Relaxed structures: Fm-3m Al(110) on Cm InGa3N4(010) [wurtzite (11-20)]

11 cells of Al(110) on 2 of InGa3N4(010), with [3-34] along [001]; the film is strained by +1.1% and −2.6% in the plane and +1.2% along its normal. The learned potential PET-MAD placed the film on the substrate, for up to three pairs of terminations. DFT then relaxed up to 6 Å on each side of the interface, with the rest of the substrate held and the rest of the film rigid, and the same atoms of each slab alone.

The strained slab of Fm-3m Al(110) alone (Al99), relaxed in r2SCAN+rVV10:
99
Lattice="-11.3533 0 0 5.6253 -10.6655 0 0 0 25.6" pbc="T T F"
Al 2.259 -9.941 7.138
Al -4.446 -8.972 7.138
Al 0.204 -8.002 7.138
Al -6.501 -7.033 7.138
Al -1.851 -6.063 7.138
Al -8.555 -5.093 7.138
Al -3.906 -4.124 7.138
Al 0.743 -3.154 7.138
Al -5.961 -2.185 7.138
Al -1.312 -1.215 7.138
Al -8.016 -0.245 7.138
Al -0.066 -10.426 8.494
Al 4.583 -9.456 8.495
Al -2.121 -8.486 8.494
Al 2.528 -7.517 8.494
Al -4.176 -6.547 8.494
Al 0.473 -5.578 8.494
Al -6.231 -4.608 8.494
Al -1.582 -3.639 8.494
Al -8.286 -2.669 8.494
Al -3.637 -1.699 8.494
Al -10.341 -0.73 8.494
Al 2.257 -9.939 9.93
Al -4.447 -8.97 9.93
Al 0.203 -8 9.93
Al -6.502 -7.03 9.93
Al -1.853 -6.061 9.93
Al -8.556 -5.091 9.93
Al -3.907 -4.122 9.93
Al 0.742 -3.152 9.93
Al -5.962 -2.183 9.93
Al -1.313 -1.213 9.93
Al -8.017 -0.243 9.93
Al -0.068 -10.422 11.346
Al 4.581 -9.453 11.346
Al -2.123 -8.483 11.346
Al 2.526 -7.514 11.346
Al -4.178 -6.544 11.346
Al 0.471 -5.574 11.346
Al -6.233 -4.605 11.346
Al -1.584 -3.635 11.346
Al -8.288 -2.666 11.346
Al -3.639 -1.696 11.346
Al -10.343 -0.727 11.346
Al 2.255 -9.935 12.794
Al -4.449 -8.966 12.794
Al 0.2 -7.996 12.794
Al -6.504 -7.027 12.794
Al -1.855 -6.057 12.794
Al -8.559 -5.087 12.794
Al -3.91 -4.118 12.794
Al 0.739 -3.148 12.794
Al -5.965 -2.179 12.794
Al -1.316 -1.209 12.794
Al -8.02 -0.239 12.794
Al -0.069 -10.423 14.241
Al 4.58 -9.454 14.241
Al -2.124 -8.484 14.241
Al 2.525 -7.515 14.241
Al -4.179 -6.545 14.241
Al 0.471 -5.575 14.241
Al -6.234 -4.606 14.241
Al -1.584 -3.636 14.241
Al -8.289 -2.667 14.241
Al -3.639 -1.697 14.241
Al -10.343 -0.728 14.241
Al 2.26 -9.94 15.633
Al -4.445 -8.97 15.633
Al 0.205 -8 15.633
Al -6.499 -7.031 15.633
Al -1.85 -6.061 15.633
Al -8.554 -5.091 15.633
Al -3.905 -4.122 15.633
Al 0.744 -3.152 15.633
Al -5.96 -2.183 15.633
Al -1.311 -1.213 15.633
Al -8.015 -0.244 15.633
Al -0.064 -10.427 17.104
Al 4.585 -9.457 17.104
Al -2.119 -8.488 17.104
Al 2.53 -7.518 17.104
Al -4.174 -6.549 17.104
Al 0.475 -5.579 17.104
Al -6.229 -4.609 17.104
Al -1.58 -3.64 17.104
Al -8.284 -2.67 17.104
Al -3.635 -1.701 17.104
Al -10.339 -0.731 17.104
Al 2.264 -9.943 18.452
Al -4.441 -8.973 18.452
Al 0.209 -8.004 18.452
Al -6.495 -7.034 18.452
Al -1.846 -6.065 18.452
Al -8.55 -5.095 18.452
Al -3.901 -4.125 18.452
Al 0.748 -3.156 18.452
Al -5.956 -2.186 18.452
Al -1.307 -1.217 18.452
Al -8.011 -0.247 18.452
